Relaxed structures from a DFT study of these cases:
- a 2-atom Fe cluster on Si(111), with one H on each top Si atom
- a single Fe adatom on Si(111), with one H on each top Si atom
- a 3-atom Fe cluster on Si(111), with one H on each top Si atom

They can include metastable forms and reference structures, such as a clean host or a free molecule. Learned potentials proposed many of the starting structures, and made any amorphous part.

A slab (FeH18Si54, net moment 2 μB), relaxed in r2SCAN+rVV10 with the first 27 atoms held:
73
Lattice="11.531 0 0 -5.7655 9.9861 0 0 0 28.5" pbc="T T F"
H 1.922 1.11 2
H 5.766 1.11 2
H 9.609 1.11 2
H 0 4.438 2
H 3.844 4.438 2
H 7.687 4.438 2
H -1.922 7.767 2
H 1.922 7.767 2
H 5.766 7.767 2
Si 1.922 1.11 3.496
Si 5.766 1.11 3.496
Si 9.609 1.11 3.496
Si 0 4.438 3.496
Si 3.844 4.438 3.496
Si 7.687 4.438 3.496
Si -1.922 7.767 3.496
Si 1.922 7.767 3.496
Si 5.766 7.767 3.496
Si 0 0 4.28
Si 3.844 0 4.28
Si 7.687 0 4.28
Si -1.922 3.329 4.28
Si 1.922 3.329 4.28
Si 5.766 3.329 4.28
Si -3.844 6.657 4.28
Si 0 6.657 4.28
Si 3.844 6.657 4.28
Si -0.004 0.005 6.638
Si 7.685 0.001 6.636
Si 1.918 3.331 6.622
Si 5.774 3.337 6.626
Si 9.601 3.334 6.628
Si -0.008 6.662 6.628
Si 3.837 6.658 6.638
Si -1.925 9.975 6.626
Si 7.675 6.665 6.656
Si -0.011 2.231 7.407
Si 3.851 2.215 7.356
Si 7.684 2.221 7.432
Si -1.926 5.55 7.432
Si 1.906 5.551 7.408
Si -0.004 8.878 7.432
Si 3.839 8.879 7.434
Si 5.747 5.546 7.462
Si -3.851 8.894 7.462
Si -0.016 2.221 9.743
Si 3.866 2.206 9.67
Si 1.912 5.56 9.744
Si 7.683 2.212 9.791
Si -1.922 5.548 9.793
Si 5.785 5.558 9.843
Si -3.843 8.854 9.843
Si 0.004 8.884 9.791
Si 3.829 8.885 9.792
Si 1.929 1.128 10.457
Si 5.743 1.122 10.544
Si 3.832 4.423 10.457
Si 9.611 1.12 10.56
Si -0.005 4.441 10.574
Si 7.701 4.423 10.579
Si -1.902 7.762 10.579
Si 1.914 7.761 10.56
Si 5.739 7.782 10.594
Fe 2.004 3.281 11.055
H 5.701 1.147 12.038
H 1.993 1.61 11.974
H 3.45 4.128 11.975
H 9.616 1.124 12.056
H 0.001 4.437 12.094
H 7.717 4.422 12.075
H -1.892 7.749 12.075
H 1.913 7.754 12.056
H 5.723 7.791 12.089

A slab (FeH18Si54, net moment 2 μB), relaxed in r2SCAN+rVV10 with the first 27 atoms held:
73
Lattice="11.531 0 0 -5.7655 9.9861 0 0 0 28.5" pbc="T T F"
H 1.922 1.11 2
H 5.766 1.11 2
H 9.609 1.11 2
H 0 4.438 2
H 3.844 4.438 2
H 7.687 4.438 2
H -1.922 7.767 2
H 1.922 7.767 2
H 5.766 7.767 2
Si 1.922 1.11 3.496
Si 5.766 1.11 3.496
Si 9.609 1.11 3.496
Si 0 4.438 3.496
Si 3.844 4.438 3.496
Si 7.687 4.438 3.496
Si -1.922 7.767 3.496
Si 1.922 7.767 3.496
Si 5.766 7.767 3.496
Si 0 0 4.28
Si 3.844 0 4.28
Si 7.687 0 4.28
Si -1.922 3.329 4.28
Si 1.922 3.329 4.28
Si 5.766 3.329 4.28
Si -3.844 6.657 4.28
Si 0 6.657 4.28
Si 3.844 6.657 4.28
Si 0.001 0.006 6.629
Si 3.83 0.007 6.628
Si 7.685 0.002 6.619
Si -1.919 3.334 6.628
Si 5.758 3.332 6.633
Si -0.004 6.648 6.627
Si 3.839 6.657 6.634
Si 7.682 6.659 6.636
Si 1.922 3.333 6.662
Si 7.686 2.227 7.386
Si -1.93 5.551 7.432
Si 5.758 5.551 7.434
Si -3.852 8.88 7.432
Si -0.015 8.874 7.364
Si 3.843 8.882 7.394
Si -0.013 2.218 7.452
Si 3.849 2.217 7.467
Si 1.917 5.564 7.464
Si 7.68 2.237 9.712
Si -0.029 8.865 9.68
Si 3.845 8.879 9.725
Si -0.005 2.227 9.824
Si 3.818 2.229 9.85
Si 1.911 5.536 9.846
Si -1.943 5.557 9.79
Si 5.763 5.559 9.792
Si -3.857 8.87 9.791
Si 5.768 1.096 10.472
Si 9.579 1.111 10.521
Si -1.921 7.783 10.544
Si 1.899 7.794 10.477
Si 1.9 1.091 10.591
Si -0.035 4.448 10.585
Si 7.672 4.429 10.552
Si 3.853 4.456 10.599
Si 5.738 7.781 10.556
Fe 1.88 9.966 11.056
H 6.167 0.84 11.985
H 9.346 0.978 12.042
H 7.67 4.407 12.047
H -1.889 7.803 12.039
H 1.878 8.259 11.991
H 1.889 1.081 12.086
H -0.051 4.449 12.081
H 3.864 4.466 12.094
H 5.722 7.79 12.052

A slab (FeH18Si54, net moment 2 μB), relaxed in r2SCAN+rVV10 with the first 27 atoms held:
73
Lattice="11.531 0 0 -5.7655 9.9861 0 0 0 28.5" pbc="T T F"
H 1.922 1.11 2
H 5.766 1.11 2
H 9.609 1.11 2
H 0 4.438 2
H 3.844 4.438 2
H 7.687 4.438 2
H -1.922 7.767 2
H 1.922 7.767 2
H 5.766 7.767 2
Si 1.922 1.11 3.496
Si 5.766 1.11 3.496
Si 9.609 1.11 3.496
Si 0 4.438 3.496
Si 3.844 4.438 3.496
Si 7.687 4.438 3.496
Si -1.922 7.767 3.496
Si 1.922 7.767 3.496
Si 5.766 7.767 3.496
Si 0 0 4.28
Si 3.844 0 4.28
Si 7.687 0 4.28
Si -1.922 3.329 4.28
Si 1.922 3.329 4.28
Si 5.766 3.329 4.28
Si -3.844 6.657 4.28
Si 0 6.657 4.28
Si 3.844 6.657 4.28
Si 3.841 0.001 6.618
Si 7.69 0.006 6.63
Si 11.521 0.007 6.63
Si 1.91 3.334 6.63
Si 5.77 3.334 6.629
Si -0.005 6.652 6.63
Si 3.839 6.66 6.636
Si 7.685 6.651 6.629
Si 9.606 3.331 6.665
Si 3.838 2.229 7.374
Si 1.915 5.552 7.433
Si 5.759 5.552 7.433
Si -3.855 8.876 7.374
Si 0 8.877 7.382
Si 3.837 8.88 7.433
Si 0.004 2.217 7.466
Si 7.671 2.216 7.465
Si -1.927 5.563 7.465
Si 3.837 2.241 9.695
Si -3.866 8.871 9.695
Si 0.005 8.874 9.707
Si -0.019 2.23 9.849
Si 7.688 2.229 9.845
Si -1.93 5.542 9.846
Si 1.921 5.559 9.791
Si 5.746 5.559 9.791
Si 3.833 8.871 9.791
Si 1.933 1.103 10.484
Si 5.73 1.105 10.488
Si 3.831 4.427 10.547
Si -1.936 7.8 10.488
Si 5.768 7.784 10.547
Si 9.597 1.09 10.597
Si 0.011 4.458 10.597
Si 7.656 4.456 10.592
Si 1.895 7.783 10.552
Fe 3.84 0.002 11.059
H 2.323 0.878 11.994
H 5.35 0.884 12.001
H 3.829 4.397 12.043
H 1.871 7.796 12.047
H 5.793 7.8 12.043
H -1.934 8.24 12.001
H 9.594 1.076 12.092
H 0.022 4.468 12.092
H 7.639 4.466 12.087

A slab (FeH18Si54, net moment 2 μB), relaxed in r2SCAN+rVV10 with the first 27 atoms held:
73
Lattice="11.531 0 0 -5.7655 9.9861 0 0 0 28.5" pbc="T T F"
H 1.922 1.11 2
H 5.766 1.11 2
H 9.609 1.11 2
H 0 4.438 2
H 3.844 4.438 2
H 7.687 4.438 2
H -1.922 7.767 2
H 1.922 7.767 2
H 5.766 7.767 2
Si 1.922 1.11 3.496
Si 5.766 1.11 3.496
Si 9.609 1.11 3.496
Si 0 4.438 3.496
Si 3.844 4.438 3.496
Si 7.687 4.438 3.496
Si -1.922 7.767 3.496
Si 1.922 7.767 3.496
Si 5.766 7.767 3.496
Si 0 0 4.28
Si 3.844 0 4.28
Si 7.687 0 4.28
Si -1.922 3.329 4.28
Si 1.922 3.329 4.28
Si 5.766 3.329 4.28
Si -3.844 6.657 4.28
Si 0 6.657 4.28
Si 3.844 6.657 4.28
Si 3.85 0.005 6.627
Si 7.685 0.006 6.627
Si 1.928 3.329 6.625
Si 5.765 3.329 6.631
Si 9.603 3.328 6.627
Si 7.686 6.649 6.627
Si 0 6.657 6.65
Si 3.847 6.652 6.625
Si -5.763 9.985 6.619
Si 0.001 2.22 7.386
Si 3.845 2.223 7.422
Si 7.683 2.222 7.425
Si -1.931 5.538 7.429
Si 1.93 5.543 7.425
Si 5.763 5.545 7.422
Si -3.836 8.872 7.385
Si 0.004 8.889 7.429
Si 3.843 8.875 7.386
Si 0.01 2.194 9.721
Si -3.817 8.861 9.721
Si 3.871 8.881 9.721
Si 3.824 2.241 9.777
Si 7.683 2.221 9.78
Si -1.979 5.468 9.79
Si 1.922 5.549 9.787
Si 5.736 5.554 9.777
Si 0.041 8.964 9.79
Fe -0.017 6.667 10.201
Si 1.922 1.086 10.505
Si 9.618 1.105 10.504
Si 5.786 7.779 10.505
Si 5.746 1.16 10.572
Si -0.063 4.336 10.605
Si 7.633 4.429 10.572
Si 3.817 4.453 10.569
Si -1.958 7.787 10.626
Si 1.98 7.873 10.605
H 1.895 1.075 12
H 9.647 1.088 12
H 5.783 7.808 12
H 5.75 1.16 12.066
H -0.047 4.186 12.096
H 3.836 4.442 12.064
H 7.636 4.426 12.066
H -2.151 7.899 12.109
H 2.116 7.935 12.096

A slab (FeH18Si54, net moment 2 μB), relaxed in PBEsol with the first 27 atoms held:
73
Lattice="11.531 0 0 -5.7655 9.9861 0 0 0 28.5" pbc="T T F"
H 1.922 1.11 2
H 5.766 1.11 2
H 9.609 1.11 2
H 0 4.438 2
H 3.844 4.438 2
H 7.687 4.438 2
H -1.922 7.767 2
H 1.922 7.767 2
H 5.766 7.767 2
Si 1.922 1.11 3.496
Si 5.766 1.11 3.496
Si 9.609 1.11 3.496
Si 0 4.438 3.496
Si 3.844 4.438 3.496
Si 7.687 4.438 3.496
Si -1.922 7.767 3.496
Si 1.922 7.767 3.496
Si 5.766 7.767 3.496
Si 0 0 4.28
Si 3.844 0 4.28
Si 7.687 0 4.28
Si -1.922 3.329 4.28
Si 1.922 3.329 4.28
Si 5.766 3.329 4.28
Si -3.844 6.657 4.28
Si 0 6.657 4.28
Si 3.844 6.657 4.28
Si -0.001 0.001 6.617
Si 3.848 0.005 6.623
Si 7.683 0.007 6.623
Si 1.929 3.327 6.622
Si 5.765 3.329 6.628
Si 9.601 3.329 6.623
Si 0.001 6.657 6.646
Si 3.849 6.652 6.622
Si 7.685 6.651 6.623
Si 0 2.224 7.379
Si 3.846 2.221 7.418
Si 7.683 2.222 7.421
Si -1.93 5.542 7.42
Si 1.932 5.542 7.416
Si 5.765 5.545 7.418
Si -3.839 8.874 7.377
Si 0.001 8.887 7.42
Si 3.84 8.875 7.379
Si 0.007 2.209 9.713
Si -3.826 8.867 9.71
Si 3.856 8.876 9.713
Si 3.832 2.229 9.77
Si 7.687 2.219 9.774
Si -1.97 5.497 9.775
Si 1.946 5.534 9.771
Si 5.751 5.553 9.77
Si 0.02 8.943 9.775
Fe -0.006 6.661 10.175
Si 1.917 1.094 10.493
Si 9.619 1.104 10.493
Si 5.777 7.779 10.493
Si 5.753 1.141 10.562
Si -0.027 4.358 10.596
Si 3.835 4.443 10.56
Si 7.654 4.433 10.562
Si -1.968 7.793 10.602
Si 1.978 7.831 10.596
H 1.89 1.079 12
H 9.647 1.088 12
H 5.776 7.81 12
H 5.755 1.141 12.068
H -0.013 4.193 12.097
H 3.845 4.437 12.066
H 7.653 4.431 12.068
H -2.137 7.891 12.1
H 2.128 7.902 12.097

A slab (FeH18Si54, net moment 2 μB), relaxed in rev-vdW-DF2 with the first 27 atoms held:
73
Lattice="11.531 0 0 -5.7655 9.9861 0 0 0 28.5" pbc="T T F"
H 1.922 1.11 2
H 5.766 1.11 2
H 9.609 1.11 2
H 0 4.438 2
H 3.844 4.438 2
H 7.687 4.438 2
H -1.922 7.767 2
H 1.922 7.767 2
H 5.766 7.767 2
Si 1.922 1.11 3.496
Si 5.766 1.11 3.496
Si 9.609 1.11 3.496
Si 0 4.438 3.496
Si 3.844 4.438 3.496
Si 7.687 4.438 3.496
Si -1.922 7.767 3.496
Si 1.922 7.767 3.496
Si 5.766 7.767 3.496
Si 0 0 4.28
Si 3.844 0 4.28
Si 7.687 0 4.28
Si -1.922 3.329 4.28
Si 1.922 3.329 4.28
Si 5.766 3.329 4.28
Si -3.844 6.657 4.28
Si 0 6.657 4.28
Si 3.844 6.657 4.28
Si 0 0 6.628
Si 3.849 0.005 6.634
Si 7.683 0.007 6.634
Si 1.929 3.329 6.633
Si 5.765 3.329 6.639
Si 9.601 3.329 6.634
Si 7.685 6.65 6.634
Si 3.847 6.651 6.633
Si 0 6.657 6.659
Si 0 2.224 7.402
Si 3.845 2.222 7.44
Si 7.683 2.222 7.443
Si -1.931 5.541 7.443
Si 1.931 5.543 7.441
Si 5.764 5.545 7.44
Si -3.837 8.873 7.4
Si 0.001 8.888 7.443
Si 3.84 8.874 7.402
Si 0.008 2.203 9.745
Si -3.823 8.865 9.743
Si 3.862 8.877 9.745
Si 3.829 2.234 9.802
Si 7.686 2.22 9.806
Si -1.974 5.489 9.807
Si 1.939 5.539 9.807
Si 5.745 5.553 9.802
Si 0.025 8.951 9.807
Fe -0.008 6.662 10.237
Si 1.919 1.091 10.537
Si 9.619 1.104 10.536
Si 5.78 7.779 10.537
Si 5.75 1.146 10.604
Si -0.04 4.344 10.647
Si 3.828 4.447 10.603
Si 7.648 4.433 10.604
Si 1.984 7.848 10.647
Si -1.97 7.795 10.657
H 1.891 1.078 12.042
H 9.648 1.087 12.042
H 5.778 7.809 12.042
H 5.752 1.145 12.109
H -0.029 4.178 12.147
H 3.84 4.44 12.108
H 7.65 4.432 12.109
H 2.133 7.923 12.147
H -2.152 7.9 12.152

A slab (Fe2H18Si54, net moment 4 μB), relaxed in r2SCAN+rVV10 with the first 27 atoms held:
74
Lattice="11.531 0 0 -5.7655 9.9861 0 0 0 28.5" pbc="T T F"
H 1.922 1.11 2
H 5.766 1.11 2
H 9.609 1.11 2
H 0 4.438 2
H 3.844 4.438 2
H 7.687 4.438 2
H -1.922 7.767 2
H 1.922 7.767 2
H 5.766 7.767 2
Si 1.922 1.11 3.496
Si 5.766 1.11 3.496
Si 9.609 1.11 3.496
Si 0 4.438 3.496
Si 3.844 4.438 3.496
Si 7.687 4.438 3.496
Si -1.922 7.767 3.496
Si 1.922 7.767 3.496
Si 5.766 7.767 3.496
Si 0 0 4.28
Si 3.844 0 4.28
Si 7.687 0 4.28
Si -1.922 3.329 4.28
Si 1.922 3.329 4.28
Si 5.766 3.329 4.28
Si -3.844 6.657 4.28
Si 0 6.657 4.28
Si 3.844 6.657 4.28
Si 3.884 0.028 6.614
Si 11.505 0.014 6.62
Si -1.923 3.33 6.646
Si 1.915 3.329 6.645
Si 5.757 3.336 6.646
Si 7.685 6.624 6.608
Si -0.006 6.653 6.637
Si 3.837 6.661 6.636
Si 1.929 9.975 6.646
Si -3.826 8.878 7.213
Si 7.679 2.215 7.427
Si -1.93 5.555 7.445
Si 1.916 5.551 7.44
Si 5.758 5.562 7.435
Si -0.002 8.867 7.444
Si -0.005 2.222 7.463
Si 3.832 2.23 7.466
Si 3.849 8.867 7.469
Si -3.938 8.939 9.473
Si 7.667 2.133 9.787
Si -0.038 2.238 9.838
Si 3.827 2.236 9.843
Si 1.911 5.549 9.799
Si -1.947 5.61 9.804
Si 5.758 5.651 9.782
Si 3.857 8.846 9.843
Si -0.032 8.859 9.808
Si 7.651 4.367 10.418
Si 1.883 1.042 10.468
Si 5.73 1.087 10.583
Si 9.595 1.083 10.594
Si -0.032 4.477 10.58
Si 3.861 4.486 10.575
Si 1.9 7.764 10.58
Si -2.052 7.907 10.558
Si 5.865 7.907 10.644
Fe 7.676 6.391 11.432
Fe -3.724 8.671 11.786
H 1.873 0.554 11.964
H 7.642 4.656 12.012
H 5.77 1.093 12.077
H 9.562 1.113 12.088
H -0.025 4.489 12.076
H 3.853 4.507 12.071
H 1.882 7.749 12.075
H -2.148 8.822 12.075
H -3.804 7.396 12.806

A slab (Fe2H18Si54, net moment 4 μB), relaxed in r2SCAN+rVV10 with the first 27 atoms held:
74
Lattice="11.531 0 0 -5.7655 9.9861 0 0 0 28.5" pbc="T T F"
H 1.922 1.11 2
H 5.766 1.11 2
H 9.609 1.11 2
H 0 4.438 2
H 3.844 4.438 2
H 7.687 4.438 2
H -1.922 7.767 2
H 1.922 7.767 2
H 5.766 7.767 2
Si 1.922 1.11 3.496
Si 5.766 1.11 3.496
Si 9.609 1.11 3.496
Si 0 4.438 3.496
Si 3.844 4.438 3.496
Si 7.687 4.438 3.496
Si -1.922 7.767 3.496
Si 1.922 7.767 3.496
Si 5.766 7.767 3.496
Si 0 0 4.28
Si 3.844 0 4.28
Si 7.687 0 4.28
Si -1.922 3.329 4.28
Si 1.922 3.329 4.28
Si 5.766 3.329 4.28
Si -3.844 6.657 4.28
Si 0 6.657 4.28
Si 3.844 6.657 4.28
Si 0.027 0.024 6.615
Si 3.834 0.002 6.649
Si 7.656 0.017 6.621
Si 1.916 3.343 6.647
Si 5.77 3.334 6.649
Si 9.602 3.329 6.646
Si 3.842 6.627 6.609
Si -3.847 6.662 6.637
Si -0.009 6.659 6.637
Si 3.846 8.878 7.226
Si 3.838 2.23 7.442
Si -1.932 5.55 7.442
Si 1.912 5.571 7.445
Si 5.764 5.56 7.435
Si -0.012 8.872 7.446
Si -0.008 2.23 7.456
Si 7.686 2.221 7.472
Si -3.857 8.874 7.455
Si 3.811 8.899 9.502
Si -0.008 2.219 9.829
Si 3.833 2.173 9.81
Si -1.939 5.538 9.804
Si 1.909 5.58 9.797
Si 5.766 5.618 9.782
Si -3.895 8.869 9.826
Si -0.029 8.863 9.811
Si 7.672 2.221 9.854
Si 9.601 1.017 10.467
Si 3.844 4.404 10.461
Si 1.985 7.888 10.533
Si 1.903 1.099 10.59
Si 5.752 1.088 10.593
Si -0.004 4.45 10.586
Si 7.647 4.461 10.586
Si -1.962 7.756 10.581
Si 5.636 7.877 10.598
Fe 3.839 6.556 11.239
Fe 3.814 8.77 11.938
H 2.12 8.861 11.899
H 9.622 0.606 12.003
H 3.866 4.779 11.992
H 1.911 1.109 12.086
H 5.723 1.084 12.088
H -0.014 4.462 12.082
H 7.651 4.486 12.082
H -1.952 7.754 12.077
H 3.91 7.283 12.738

A slab (Fe2H18Si54, net moment 6 μB), relaxed in r2SCAN+rVV10 with the first 27 atoms held:
74
Lattice="11.531 0 0 -5.7655 9.9861 0 0 0 28.5" pbc="T T F"
H 1.922 1.11 2
H 5.766 1.11 2
H 9.609 1.11 2
H 0 4.438 2
H 3.844 4.438 2
H 7.687 4.438 2
H -1.922 7.767 2
H 1.922 7.767 2
H 5.766 7.767 2
Si 1.922 1.11 3.496
Si 5.766 1.11 3.496
Si 9.609 1.11 3.496
Si 0 4.438 3.496
Si 3.844 4.438 3.496
Si 7.687 4.438 3.496
Si -1.922 7.767 3.496
Si 1.922 7.767 3.496
Si 5.766 7.767 3.496
Si 0 0 4.28
Si 3.844 0 4.28
Si 7.687 0 4.28
Si -1.922 3.329 4.28
Si 1.922 3.329 4.28
Si 5.766 3.329 4.28
Si -3.844 6.657 4.28
Si 0 6.657 4.28
Si 3.844 6.657 4.28
Si 0.019 0.015 6.623
Si 3.844 0.001 6.637
Si 7.66 0.015 6.621
Si 1.924 3.335 6.634
Si 5.771 3.336 6.648
Si 9.603 3.33 6.639
Si 3.841 6.632 6.62
Si -0.003 6.66 6.636
Si 7.681 6.658 6.64
Si 3.835 8.878 7.287
Si -0.002 2.23 7.428
Si 3.843 2.224 7.427
Si -1.928 5.551 7.433
Si 1.913 5.552 7.439
Si -3.844 8.878 7.436
Si -0.008 8.875 7.444
Si 7.688 2.22 7.463
Si 5.762 5.557 7.463
Si 3.753 8.826 9.579
Si -0.004 2.217 9.783
Si 3.845 2.229 9.782
Si 7.683 2.201 9.839
Si -1.933 5.551 9.79
Si 1.916 5.584 9.796
Si 5.743 5.57 9.838
Si -3.864 8.888 9.796
Si 0.013 8.864 9.804
Si 9.625 1.016 10.469
Si 1.92 1.123 10.55
Si 5.677 7.842 10.489
Si 5.743 1.096 10.569
Si -0.005 4.446 10.55
Si 3.813 4.444 10.566
Si 7.679 4.444 10.578
Si -1.936 7.774 10.555
Si 1.922 7.781 10.665
H 9.693 0.776 12.049
H 1.91 1.127 12.046
H -0.012 4.447 12.049
Fe 4.033 8.993 11.978
H 5.718 1.098 12.067
H 3.795 4.428 12.063
H 7.7 4.458 12.075
H -1.936 7.767 12.053
H 5.446 7.957 12.073
Fe 2.289 7.961 12.983
H 3.592 8.761 13.669

A slab (Fe2H18Si54, net moment 4 μB), relaxed in r2SCAN+rVV10 with the first 27 atoms held:
74
Lattice="11.531 0 0 -5.7655 9.9861 0 0 0 28.5" pbc="T T F"
H 1.922 1.11 2
H 5.766 1.11 2
H 9.609 1.11 2
H 0 4.438 2
H 3.844 4.438 2
H 7.687 4.438 2
H -1.922 7.767 2
H 1.922 7.767 2
H 5.766 7.767 2
Si 1.922 1.11 3.496
Si 5.766 1.11 3.496
Si 9.609 1.11 3.496
Si 0 4.438 3.496
Si 3.844 4.438 3.496
Si 7.687 4.438 3.496
Si -1.922 7.767 3.496
Si 1.922 7.767 3.496
Si 5.766 7.767 3.496
Si 0 0 4.28
Si 3.844 0 4.28
Si 7.687 0 4.28
Si -1.922 3.329 4.28
Si 1.922 3.329 4.28
Si 5.766 3.329 4.28
Si -3.844 6.657 4.28
Si 0 6.657 4.28
Si 3.844 6.657 4.28
Si 7.691 0.005 6.649
Si 1.904 3.337 6.627
Si 5.753 3.288 6.616
Si 9.602 3.333 6.639
Si -3.823 6.665 6.62
Si -0.012 6.668 6.645
Si 3.806 6.675 6.612
Si -1.931 9.979 6.647
Si 5.766 9.982 6.642
Si 5.746 5.54 7.231
Si -0.008 2.218 7.428
Si 3.812 2.223 7.418
Si 7.683 2.227 7.447
Si 1.906 5.553 7.431
Si -1.925 5.546 7.459
Si -3.854 8.869 7.462
Si 0 8.892 7.46
Si 3.847 8.877 7.456
Si 5.839 5.571 9.502
Si 0.024 2.215 9.781
Si 3.817 2.248 9.77
Si 7.771 2.243 9.802
Si -1.904 5.535 9.828
Si 1.953 5.553 9.788
Si -3.832 8.85 9.838
Si 0.017 8.886 9.835
Si 3.863 8.85 9.828
Si 5.762 1.163 10.473
Si 3.94 4.497 10.486
Si 7.638 4.513 10.534
Si 5.769 7.655 10.5
Si 1.927 1.103 10.562
Si 9.656 1.092 10.56
Si 0.034 4.429 10.564
Si -1.9 7.757 10.591
Si 1.932 7.761 10.582
Fe 6.447 2.957 11.726
Fe 5.625 5.114 11.843
H 5.776 7.193 11.983
H 1.927 1.143 12.056
H 9.648 1.117 12.056
H 5.778 1.369 12.094
H 0.048 4.415 12.059
H 3.992 4.945 12.099
H 1.931 7.742 12.077
H -1.913 7.763 12.087
H 6.005 3.959 12.997

A slab (Fe2H18Si54, net moment 4 μB), relaxed in r2SCAN+rVV10 with the first 27 atoms held:
74
Lattice="11.531 0 0 -5.7655 9.9861 0 0 0 28.5" pbc="T T F"
H 1.922 1.11 2
H 5.766 1.11 2
H 9.609 1.11 2
H 0 4.438 2
H 3.844 4.438 2
H 7.687 4.438 2
H -1.922 7.767 2
H 1.922 7.767 2
H 5.766 7.767 2
Si 1.922 1.11 3.496
Si 5.766 1.11 3.496
Si 9.609 1.11 3.496
Si 0 4.438 3.496
Si 3.844 4.438 3.496
Si 7.687 4.438 3.496
Si -1.922 7.767 3.496
Si 1.922 7.767 3.496
Si 5.766 7.767 3.496
Si 0 0 4.28
Si 3.844 0 4.28
Si 7.687 0 4.28
Si -1.922 3.329 4.28
Si 1.922 3.329 4.28
Si 5.766 3.329 4.28
Si -3.844 6.657 4.28
Si 0 6.657 4.28
Si 3.844 6.657 4.28
Si 3.892 0.028 6.608
Si 11.51 0.012 6.616
Si -1.92 3.326 6.64
Si 1.919 3.327 6.64
Si 5.761 3.334 6.642
Si 7.688 6.625 6.605
Si -0.002 6.651 6.634
Si 3.841 6.66 6.635
Si 1.934 9.975 6.642
Si -3.816 8.879 7.201
Si 0.001 2.219 7.448
Si 7.684 2.213 7.42
Si -1.927 5.549 7.426
Si 1.921 5.547 7.428
Si 5.763 5.558 7.424
Si 0.008 8.866 7.43
Si 3.84 2.227 7.451
Si 3.855 8.865 7.46
Si -3.953 8.94 9.453
Si 7.678 2.134 9.781
Si -0.029 2.234 9.819
Si 3.836 2.228 9.824
Si 1.911 5.541 9.782
Si -1.949 5.602 9.776
Si 5.755 5.627 9.77
Si 3.859 8.84 9.831
Si -0.019 8.858 9.79
Si 1.895 1.045 10.448
Si 7.654 4.362 10.41
Si -2.034 7.892 10.505
Si 5.739 1.082 10.567
Si 9.61 1.078 10.576
Si -0.034 4.47 10.554
Si 3.857 4.469 10.554
Si 1.906 7.752 10.56
Si 5.866 7.886 10.597
Fe 7.673 6.4 11.401
Fe -3.703 8.682 11.725
H 1.875 0.562 11.941
H -0.028 4.482 12.05
H 3.854 4.484 12.05
H 7.673 4.663 11.997
H -2.133 8.829 12.028
H 5.777 1.085 12.061
H 9.584 1.11 12.07
H 1.885 7.737 12.055
H -3.806 7.417 12.766

A slab (Fe2H18Si54, net moment 4 μB), relaxed in r2SCAN+rVV10 with the first 27 atoms held:
74
Lattice="11.531 0 0 -5.7655 9.9861 0 0 0 28.5" pbc="T T F"
H 1.922 1.11 2
H 5.766 1.11 2
H 9.609 1.11 2
H 0 4.438 2
H 3.844 4.438 2
H 7.687 4.438 2
H -1.922 7.767 2
H 1.922 7.767 2
H 5.766 7.767 2
Si 1.922 1.11 3.496
Si 5.766 1.11 3.496
Si 9.609 1.11 3.496
Si 0 4.438 3.496
Si 3.844 4.438 3.496
Si 7.687 4.438 3.496
Si -1.922 7.767 3.496
Si 1.922 7.767 3.496
Si 5.766 7.767 3.496
Si 0 0 4.28
Si 3.844 0 4.28
Si 7.687 0 4.28
Si -1.922 3.329 4.28
Si 1.922 3.329 4.28
Si 5.766 3.329 4.28
Si -3.844 6.657 4.28
Si 0 6.657 4.28
Si 3.844 6.657 4.28
Si 0.035 0.022 6.61
Si 3.838 -0.001 6.644
Si 7.66 0.015 6.614
Si 1.922 3.341 6.643
Si 5.775 3.327 6.642
Si 9.608 3.325 6.641
Si 3.846 6.626 6.604
Si -3.841 6.659 6.631
Si -0.004 6.656 6.632
Si 3.852 8.877 7.207
Si 0.002 2.226 7.441
Si 3.845 2.225 7.432
Si -1.924 5.545 7.428
Si 1.919 5.565 7.434
Si 5.771 5.552 7.411
Si -3.848 8.87 7.446
Si -0.005 8.869 7.432
Si 7.695 2.215 7.457
Si 3.818 8.891 9.473
Si 5.776 5.601 9.747
Si 0.009 2.215 9.808
Si 3.852 2.163 9.799
Si 7.69 2.209 9.834
Si -1.933 5.53 9.784
Si 1.913 5.564 9.784
Si -3.881 8.868 9.817
Si -0.019 8.852 9.792
Si 9.626 1.011 10.432
Si 3.858 4.392 10.442
Si 5.653 7.85 10.542
Si 1.994 7.864 10.487
Si 1.917 1.098 10.573
Si 5.776 1.076 10.57
Si 0.003 4.441 10.563
Si 7.658 4.447 10.556
Si -1.949 7.744 10.557
Fe 3.846 6.545 11.211
H 2.144 8.855 11.847
Fe 3.828 8.764 11.875
H 9.65 0.59 11.967
H 3.88 4.781 11.97
H 1.924 1.107 12.068
H 5.748 1.07 12.065
H -0.005 4.448 12.058
H 7.658 4.478 12.051
H -1.931 7.739 12.052
H 3.928 7.288 12.695
